Relaxed surfaces of SiB5Ge (Cm)

Miller indices refer to the conventional cell with roughly a = 9.4 Å, b = 6.5 Å, c = 5.4 Å, beta = 115.4°. A slab's termination, or an adsorbate's site, needn't be the most stable one. Unless it was free, the lattice is the bulk crystal's, which may come from another functional.

A (10-1) slab (40 B, 8 Ge and 8 Si atoms), relaxed in r2SCAN+rVV10 with the first 28 atoms held:
56
Lattice="6.475 0 0 0 8.6269 0 0 0 23.3979" pbc="T T F"
B 3.237 6.417 9.639
B 1.781 5.328 9.749
B 4.694 5.328 9.749
B 0 0.576 9.804
B 2.358 3.678 9.852
B 4.117 3.678 9.852
Ge 3.237 8.43 10.062
Si 1.164 2.29 10.608
Si 5.311 2.29 10.608
Ge 0 5.89 10.647
B 3.237 5.02 10.771
B 1.453 0.327 10.942
B 5.022 0.327 10.942
B 0 7.931 11.071
B 0 2.557 12.327
B 1.457 1.468 12.438
B 5.018 1.468 12.438
B 3.237 5.342 12.493
B 0.88 8.445 12.54
B 5.595 8.445 12.54
Ge 0 4.57 12.751
Ge 3.237 2.03 13.335
Si 2.074 7.057 13.297
Si 4.401 7.057 13.297
B 0 1.159 13.459
B 1.784 5.094 13.631
B 4.691 5.094 13.631
B 3.237 4.071 13.759
B 0 1.571 7.048
B 1.385 0.562 7.081
B 5.09 0.562 7.081
B 0.823 7.596 7.158
B 5.652 7.596 7.158
B 3.237 4.656 7.479
Ge 0 3.392 7.621
Ge 3.237 1.153 7.681
Si 2.003 6.256 7.915
Si 4.472 6.256 7.915
B 0 0.247 8.154
B 3.237 3.193 8.348
B 1.768 4.232 8.261
B 4.707 4.232 8.261
B 3.237 7.344 15.046
B 0 1.511 15.12
B 1.746 6.217 15.127
B 4.729 6.217 15.127
B 2.313 4.512 15.241
B 4.162 4.512 15.241
Ge 3.237 0.719 15.653
B 3.237 5.853 15.785
Ge 0 7.1 15.814
Si 1.124 3.176 16.175
Si 5.351 3.176 16.175
B 1.401 1.258 16.271
B 5.074 1.258 16.271
B 0 0.328 16.408

A (010) slab (40 B, 8 Ge and 8 Si atoms), relaxed in r2SCAN+rVV10:
56
Lattice="5.453 0 0 -1.434 8.5069 0 0 0 26.5257" pbc="T T F"
Si 3.029 6.84 7.011
B -0.742 8.091 7.116
B 4.735 0.365 7.173
B 0.638 1.105 7.591
Ge 3.595 3.402 8.206
B -0.467 6.932 8.342
B 1.823 0.065 8.41
B 3.542 0.054 8.403
B 4.6 1.554 8.41
Ge 0.093 4.961 8.51
B 0.697 1.253 9.309
Si 3.205 6.964 9.444
B 4.683 0.45 9.852
B -0.587 8.081 9.852
B 2.912 3.854 10.191
B 1.23 4.705 10.225
Si 1.251 2.727 10.495
B 2.716 5.509 10.737
Ge 3.719 0.826 11.635
B 2.989 2.762 11.648
B 3.86 4.334 11.648
B 1.19 5.763 11.648
Ge 0.417 7.696 11.633
B 0.156 4.296 11.666
B 2.734 5.507 12.51
Si 1.243 2.736 12.814
B 2.899 3.862 13.103
B 1.247 4.73 13.102
B 4.691 0.476 13.423
B -0.544 8.115 13.423
Si 3.253 6.99 13.712
B 0.725 1.254 14.016
B 3.6 0.043 14.86
B 1.85 0.08 14.878
B 4.634 1.51 14.877
Ge 3.861 3.443 14.892
Ge 0.276 5.08 14.89
B -0.454 7.015 14.877
B 0.707 1.256 15.789
Si 3.261 6.981 16.031
B 4.674 0.452 16.301
B -0.531 8.108 16.335
B 2.856 3.828 16.673
B 1.239 4.704 16.673
Si 1.195 2.711 17.081
B 2.707 5.507 17.217
Ge 3.537 0.708 18.016
B 0.098 4.307 18.123
B 3.833 4.319 18.116
B 1.156 5.807 18.116
B 2.976 2.679 18.184
Ge 0.151 7.655 18.32
B 2.647 5.359 18.935
B 2.701 3.837 19.41
B 1.291 4.618 19.352
Si 1.019 2.587 19.514

A (10-1) slab (40 B, 8 Ge and 8 Si atoms), relaxed in r2SCAN+rVV10 with the first 21 atoms held:
56
Lattice="6.475 0 0 0 8.6269 0 0 0 24.5254" pbc="T T F"
B 3.237 6.417 10.895
B 1.781 5.328 11.006
B 4.694 5.328 11.006
B 0 0.576 11.061
B 2.358 3.678 11.108
B 4.117 3.678 11.108
Ge 3.237 8.43 11.318
Si 1.164 2.29 11.864
Si 5.311 2.29 11.864
Ge 0 5.89 11.903
B 3.237 5.02 12.027
B 1.453 0.327 12.198
B 5.022 0.327 12.198
B 0 7.931 12.327
B 0 2.557 13.583
B 1.457 1.468 13.694
B 5.018 1.468 13.694
B 3.237 5.342 13.749
B 0.88 8.445 13.797
B 5.595 8.445 13.797
Ge 0 4.57 14.007
B 0 0.002 7.534
B 0 1.507 8.22
B 1.405 0.507 8.369
B 5.07 0.507 8.369
B 3.237 4.524 8.514
B 0.851 7.523 8.514
B 5.624 7.523 8.514
Ge 0 3.398 8.836
Ge 3.237 1.096 9.098
Si 2.063 6.126 9.126
Si 4.412 6.126 9.126
B 0 0.16 9.447
B 1.79 4.172 9.503
B 4.685 4.172 9.503
B 3.237 3.148 9.607
Si 2.062 7.078 14.545
Si 4.413 7.078 14.545
Ge 3.237 2.049 14.614
B 0 1.127 14.682
B 1.773 5.102 14.88
B 4.702 5.102 14.88
B 3.237 4.082 15.039
B 3.237 7.375 16.259
B 0 1.338 16.385
B 1.728 6.294 16.375
B 4.747 6.294 16.375
B 2.315 4.611 16.518
B 4.16 4.611 16.518
Ge 3.237 0.689 16.837
B 3.237 5.933 17.052
B 1.43 1.4 17.22
B 5.045 1.4 17.22
Si 1.114 3.3 17.448
Si 5.361 3.3 17.448
Ge 0 6.978 17.533

A (100) slab (30 B, 6 Ge and 6 Si atoms), relaxed in r2SCAN+rVV10 with the first 14 atoms held:
42
Lattice="5.453 0 0 0 6.475 0 0 0 25.4282" pbc="T T F"
Si 1.195 2.074 11.203
B 2.934 3.237 11.226
Si 1.195 4.401 11.203
Ge 3.841 0 11.913
B 2.863 1.781 12.318
B 2.863 4.694 12.318
B 0.117 3.237 12.761
B 3.818 3.237 12.793
B 1.198 1.784 13.195
B 1.198 4.691 13.195
Ge 0.243 0 13.566
B 2.689 2.358 13.962
B 2.689 4.117 13.962
B 1.155 3.237 14.225
Si 4.438 1.242 6.807
Si 4.438 5.233 6.807
B 0.626 0 7.192
Ge 1.873 3.237 7.826
B 0.794 1.474 8.001
B 0.794 5.001 8.001
B 1.79 0 8.503
B 3.561 0 8.47
B 4.63 1.444 8.897
B 4.63 5.031 8.897
Ge 3.756 3.237 9.362
B 0.668 0.888 9.69
B 0.668 5.587 9.69
B 4.59 0 9.936
B 4.929 0 15.49
Si 3.195 1.181 15.506
Si 3.195 5.294 15.506
Ge 0.416 3.237 16.139
B 4.914 1.492 16.557
B 4.914 4.983 16.557
B 0.399 0 17.035
B 2.118 0 17.06
B 3.217 1.519 17.534
B 3.217 4.956 17.534
Ge 2.118 3.237 17.888
B 4.688 0.802 18.116
B 4.688 5.673 18.116
B 3.31 0 18.288

A (201) slab (40 B, 8 Ge and 8 Si atoms), relaxed in r2SCAN+rVV10 with the first 21 atoms held:
56
Lattice="6.475 0 0 -3.2375 8.5896 0 0 0 24.701" pbc="T T F"
Ge 0 2.673 10.486
B 3.237 0.751 10.607
B 3.237 3.8 10.634
B -0.88 6.51 10.836
B 0.88 6.51 10.836
B -1.453 8.186 10.765
B 1.453 8.186 10.765
B 0 6.109 12.412
B -1.457 7.174 12.35
B 1.457 7.174 12.35
Si 2.074 0.585 12.493
Si 4.401 0.585 12.493
B 0 2.976 12.549
Ge 3.237 4.095 12.67
Ge 3.237 6.525 13.187
B 0 4.603 13.307
B 0 7.652 13.335
B 0.88 1.773 13.536
B 5.595 1.773 13.536
B 1.453 3.449 13.465
B 5.022 3.449 13.465
Si 0.998 1.45 6.793
B -1.806 8.158 6.928
Si 5.087 0.971 7.331
Ge 0.095 5.166 7.269
B 3.299 3.864 7.436
B 3.697 7 7.437
Ge 0.051 7.661 7.675
B 1.83 4.367 8.042
B 3.345 5.467 7.96
B -3.076 8.541 8.013
B 2.28 2.626 8.067
B 4.794 4.269 8.065
B 4.114 2.531 8.164
B 1.776 3.316 9.649
B 3.207 2.243 9.727
B 4.687 3.272 9.678
Si 2.077 5.321 9.804
Si 4.445 5.288 9.802
B 0.007 7.731 9.843
Ge -0.013 0.268 10.019
B -0.001 1.348 15.141
B 1.437 2.44 15.07
B 5.037 2.441 15.068
B 3.238 6.81 15.095
Si -1.171 4.442 15.273
Si 1.169 4.441 15.28
Ge 0 7.898 15.44
Ge 3.237 1.696 15.745
B -0.001 2.896 15.912
B 3.238 8.37 15.856
B -1.85 7.336 16.047
B 1.85 7.336 16.045
B 2.39 5.711 16.13
B 4.085 5.71 16.13
B 3.237 6.989 16.941

A (31-1) slab (80 B, 16 Ge and 16 Si atoms), relaxed in r2SCAN+rVV10 with the first 42 atoms held:
112
Lattice="8.4653 0 0 0.5163 12.7065 0 0 0 25.0696" pbc="T T F"
B 2.136 3.323 10.796
B 2.394 9.676 10.796
B 3.22 4.732 10.912
B 3.478 11.085 10.912
Si 7.649 0.145 10.979
B 3.206 1.788 10.999
Si 7.907 6.498 10.979
B 3.464 8.141 10.999
B 4.881 4.105 11.124
B 5.14 10.459 11.124
B 4.936 2.26 11.212
B 5.194 8.613 11.212
Ge 0.156 3.259 11.352
Ge 0.415 9.613 11.352
B 3.536 3.263 11.882
B 3.794 9.617 11.882
Ge 2.474 0.109 11.967
Si 6.127 5.384 11.983
Ge 2.732 6.462 11.967
Si 6.385 11.738 11.983
B 6.064 1.243 12.086
B 6.322 7.596 12.086
B 7.872 1.615 12.335
B 8.13 7.968 12.335
B 8.137 4.968 12.388
B 8.395 11.322 12.388
B 0.482 0.084 12.535
B 0.74 6.437 12.535
B 5.649 0.224 13.588
B 5.907 6.577 13.588
B 6.733 1.634 13.705
B 6.991 7.987 13.705
Si 2.954 3.4 13.771
B 6.977 5.043 13.791
Si 3.212 9.753 13.771
B 7.235 11.396 13.791
B 8.394 1.007 13.916
B 8.652 7.36 13.916
B 0.241 5.515 14.005
B 0.5 11.868 14.005
Ge 3.669 0.161 14.144
Ge 3.927 6.514 14.144
B 0.598 12.643 7.46
Si 4.213 3.289 7.959
Si 4.475 9.638 7.953
B 6.982 0.013 8.076
B 8.001 1.392 8.21
B 1.614 7.116 8.301
B 8.473 11.308 8.306
B 1.162 0.829 8.431
B 1.565 5.384 8.536
B 8.695 7.977 8.455
B 8.393 4.859 8.61
B 1.68 11.768 8.558
Ge 5.628 12.701 8.885
Ge 5.305 6.336 8.991
B 0.325 6.399 9.025
Si 2.44 2.159 9.115
Ge 7.414 3.158 9.088
B 7.238 6.021 9.082
Si 2.711 8.534 9.109
Ge 7.719 9.603 9.113
B 8.332 0.031 9.264
B 2.636 4.298 9.27
B 2.852 10.689 9.251
B 4.349 4.646 9.534
B 4.627 11.02 9.515
B 4.399 1.75 9.593
B 4.653 8.13 9.595
B 5.423 3.188 9.708
B 5.696 9.542 9.702
B 7.064 0.16 14.665
B 7.308 6.511 14.662
Si 1.155 2.271 14.792
Ge 6.247 3.358 14.789
Si 1.413 8.656 14.777
Ge 6.502 9.715 14.777
B 1.361 4.495 14.872
B 1.611 10.873 14.887
B 3.186 4.884 15.141
B 3.421 11.25 15.136
B 3.178 1.869 15.162
B 3.452 8.229 15.179
B 4.253 3.37 15.336
B 4.508 9.741 15.348
B 0.926 3.467 16.408
B 1.182 9.825 16.414
B 2.026 4.895 16.494
Si 6.735 6.614 16.513
B 2.246 11.273 16.503
Si 6.694 0.293 16.585
B 1.995 1.887 16.583
B 2.288 8.252 16.579
B 3.76 2.392 16.767
B 3.759 4.348 16.763
B 4.056 8.759 16.805
B 3.98 10.735 16.761
Ge 7.689 9.678 17.106
B 2.421 3.387 17.19
Ge 7.471 3.524 17.16
B 2.674 9.756 17.193
Ge 1.238 6.612 17.342
B 4.868 1.335 17.549
B 5.221 7.735 17.542
B 6.362 1.958 17.599
Ge 1.152 0.236 17.74
B 7.037 11.424 17.689
Si 5.005 5.665 17.791
Si 5.226 12.061 17.767
B 6.848 8.023 17.94
B 6.931 5.245 18.028
B 7.883 6.66 18.145

A (021) slab (40 B, 8 Ge and 8 Si atoms), relaxed in r2SCAN+rVV10 with the first 28 atoms held:
56
Lattice="6.3585 0 0 2.8445 8.7276 0 0 0 23.335" pbc="T T F"
B 1.481 0.531 9.656
B 3.739 7.587 9.737
B 4.842 0.443 9.765
B 8.256 7.466 9.836
Si 6.362 1.878 9.88
B 6.251 4.963 9.933
Ge 3.054 3.707 10.054
Ge 3.155 1.283 10.587
Si 5.068 6.429 10.64
B 6.353 0.02 10.691
B 7.286 6.3 10.713
B 7.703 4.563 10.885
B 6.249 3.527 10.973
B 4.761 4.45 10.962
B 7.145 3.887 12.443
B 7.731 5.559 12.362
B 5.303 3.766 12.543
B 4.734 5.471 12.471
B 3.298 1.263 12.639
Si 6.253 6.906 12.586
Ge 0.101 0.007 12.76
Si 2.115 2.729 13.346
Ge 3.046 6.311 13.293
B 4.333 2.6 13.419
B 6.245 5.048 13.397
B 4.75 0.863 13.591
B 1.808 0.75 13.668
B 6.14 8.554 13.679
B 3.71 2.604 6.943
B 4.3 4.152 6.926
Si 2.882 5.52 7.077
B 1.513 4.05 7.217
B 2.042 2.462 7.264
B 6.342 0.006 7.505
Ge 6.016 7.319 7.573
Ge 6.06 4.889 7.651
Si 5.089 1.512 7.848
B 1.047 1.302 8.001
B 2.98 3.734 8.081
B 4.284 8.257 8.182
B 2.835 7.165 8.263
B 7.734 8.186 8.264
B 4.724 1.854 15.081
B 2.339 0.021 15.211
B 4.232 0.113 15.194
B 1.739 1.778 15.182
Si 3.266 3.287 15.299
B 3.045 6.326 15.339
Ge 6.363 5.128 15.634
B 4.041 7.621 15.737
B 3.24 1.358 15.793
Ge 6.398 2.666 15.944
B 4.495 5.791 16.003
B 3.123 4.915 16.312
B 8.102 5.827 16.406
Si 8.406 7.786 16.397
